Relaxed point defects in K2Cu2ZrTe4 (Fmm2)

Each is one defect in a periodic cell, named by the atoms that it adds and removes. Nearby atoms may have rearranged, and its site needn't be the most stable one. Unless it was free, the lattice is the bulk crystal's, which may come from another functional.

One Te vacancy (Cu16K16Te31Zr8), relaxed in r2SCAN+rVV10:
71
Lattice="11.698 0 7.1145 -23.396 0 0 -11.698 -12.5017 -14.2289" pbc="T T T"
K -14.503 -9.499 -10.719
K -26.41 -9.394 -10.689
Te -6.077 -10.48 -8.989
Te -11.666 -8.375 -8.963
Te -17.475 -10.41 -8.923
Te -23.413 -8.391 -8.929
K -26.37 -9.392 -7.183
K -20.481 -9.333 -7.194
K -14.554 -9.517 -7.149
K -8.836 -9.414 -7.142
Cu -7.162 -6.28 -6.3
Cu -4.537 -6.262 -6.298
Cu -18.86 -6.219 -6.3
Cu -16.235 -6.237 -6.298
Te 0.059 -10.38 -5.425
Te -17.551 -8.361 -5.397
Te -5.844 -8.416 -5.389
Te -11.748 -10.314 -5.29
Te -25.47 -6.265 -5.269
Te -9.657 -6.306 -5.308
Te -21.355 -6.193 -5.308
Te -13.772 -6.234 -5.269
K -8.763 -9.379 -3.609
K -20.454 -9.158 -3.639
Zr -5.809 -6.283 -3.619
Zr -17.507 -6.217 -3.619
K -8.756 -3.341 -3.639
Cu -13.007 -6.256 -2.74
Cu -10.386 -6.29 -2.743
Cu -22.084 -6.209 -2.743
Cu -1.309 -6.243 -2.74
Te -6.077 -2.02 -1.875
Te -11.666 -4.124 -1.848
Te -0.017 -4.108 -1.815
Te -17.475 -2.09 -1.809
Te -7.881 -6.276 -1.747
Te -3.775 -6.286 -1.711
Te -19.579 -6.223 -1.747
Te -15.473 -6.213 -1.711
Zr -0.035 -6.256 -0.055
Zr -11.733 -6.243 -0.055
K -20.481 -3.166 -0.08
K -2.974 -3.107 -0.069
K -8.836 -3.085 -0.028
K -14.554 -2.982 -0.034
Zr -17.728 0.001 0.003
Cu -22.088 0.001 0.599
Cu -11.94 0.001 0.556
Cu -1.23 0.001 0.808
Te -5.844 -4.084 1.726
Te 5.845 -4.138 1.717
Te 0.059 -2.119 1.69
Te -11.748 -2.185 1.825
Te -15.66 0.001 1.8
Te -8.044 0.001 1.764
Te -3.746 0.001 1.794
Te -19.782 0.001 1.975
Zr 0.873 0.001 3.315
K -8.763 -3.12 3.506
K 8.684 -3.105 3.54
K -2.805 -3 3.51
Zr -11.771 0.001 3.476
Cu -4.923 0.001 4.05
Cu -7.316 0.001 4.34
Cu 7.072 0.001 4.377
Cu 3.625 0.001 4.667
Te -9.658 0.001 5.303
Te -1.13 0.001 5.299
Te -13.819 0.001 5.387
Cu 1.565 0.001 5.865
Zr 5.763 0.001 7.113
